Relaxed structures: Pm-3m HoMg(110) on Cc Cu2GeS3(010)

2 cells of HoMg(110) on 1 of Cu2GeS3(010), with [1-1-1] along [100]; the film is strained by −1.1% and −1.9% in the plane and +0.6% along its normal. The learned potential PET-MAD placed the film on the substrate, for up to three pairs of terminations. DFT then relaxed up to 6 Å on each side of the interface, with the rest of the substrate held and the rest of the film rigid, and the same atoms of each slab alone.

The interface (16 Cu, 8 Ge, 10 Ho, 10 Mg and 24 S atoms), relaxed in r2SCAN+rVV10:
68
Lattice="6.4006 0 0 2.0957 6.0674 0 0 0 48" pbc="T T F"
S 4.347 5.29 7.248
S 6.481 2.336 7.341
Ge 4.618 3.259 7.929
Cu 0.426 0.239 8.036
Cu 5.266 6.007 9.24
S 3.253 2.242 9.297
Cu 1.083 2.986 9.319
S 7.461 5.287 9.39
S 6.411 2.219 11.215
Cu 4.253 3.042 11.199
S 4.297 5.325 11.198
Ge 2.177 5.94 11.168
S 3.251 2.277 13.087
Ge 1.139 2.917 13.121
S 7.448 5.258 13.066
Cu 5.296 6.067 13.095
S 6.424 2.263 14.907
Cu 2.129 6.066 14.915
Cu 4.281 3.032 14.96
S 4.271 5.297 14.968
S 3.2 2.224 16.809
Cu 1.048 3.033 16.78
S 7.499 5.311 16.788
Ge 5.387 5.951 16.754
S 6.451 2.277 18.672
Ge 4.34 2.917 18.706
S 4.248 5.258 18.651
Cu 2.096 6.067 18.68
S 3.224 2.263 20.492
Cu 1.081 3.032 20.545
Cu 5.329 6.066 20.5
S 7.472 5.297 20.553
Ge 2.187 5.951 22.339
S 6.4 2.224 22.394
Cu 4.249 3.033 22.365
S 4.299 5.311 22.373
Cu 3.241 0.045 24.206
S 3.251 2.291 24.248
S 7.434 5.262 24.229
Ge 1.13 2.91 24.33
S 4.293 5.299 26.011
Cu 2.138 6.047 26.049
Cu 4.257 3.041 26.122
S 6.403 2.255 26.173
S 3.267 2.227 28.034
S 7.581 5.264 28.017
Cu 7.402 2.911 28.103
Ge 4.65 5.739 28.138
Ho 5.251 1.341 29.487
Ho 2.955 4.322 29.858
Mg 6.211 4.363 30.065
Mg 1.95 1.377 30.175
Mg 4.123 2.814 32.459
Mg 8.324 5.958 32.46
Ho 7.316 2.911 32.673
Ho 5.151 5.89 32.699
Mg 1.989 1.366 35.259
Ho 5.19 1.366 35.259
Ho 3.037 4.4 35.259
Mg 6.238 4.4 35.259
Mg 4.115 2.886 37.917
Mg 8.364 5.92 37.917
Ho 7.311 2.883 38.003
Ho 5.159 5.917 38.003
Ho 5.185 1.367 40.552
Ho 3.032 4.401 40.552
Mg 1.985 1.37 40.697
Mg 6.233 4.404 40.697

The strained slab of Pm-3m HoMg(110) alone (10 Ho and 10 Mg atoms), relaxed in r2SCAN+rVV10:
20
Lattice="6.4006 0 0 2.0957 6.0674 0 0 0 24" pbc="T T F"
Mg 1.987 1.373 6.556
Mg 6.236 4.406 6.556
Ho 5.188 1.373 6.83
Ho 3.035 4.406 6.83
Ho 7.312 2.889 9.241
Ho 5.16 5.923 9.241
Mg 4.112 2.889 9.397
Mg 8.36 5.923 9.397
Mg 1.988 1.372 11.986
Ho 5.189 1.372 11.986
Ho 3.036 4.406 11.986
Mg 6.236 4.406 11.986
Mg 4.114 2.892 14.644
Mg 8.362 5.926 14.644
Ho 7.31 2.889 14.73
Ho 5.157 5.923 14.73
Ho 5.184 1.373 17.279
Ho 3.031 4.407 17.279
Mg 1.984 1.376 17.424
Mg 6.232 4.41 17.424
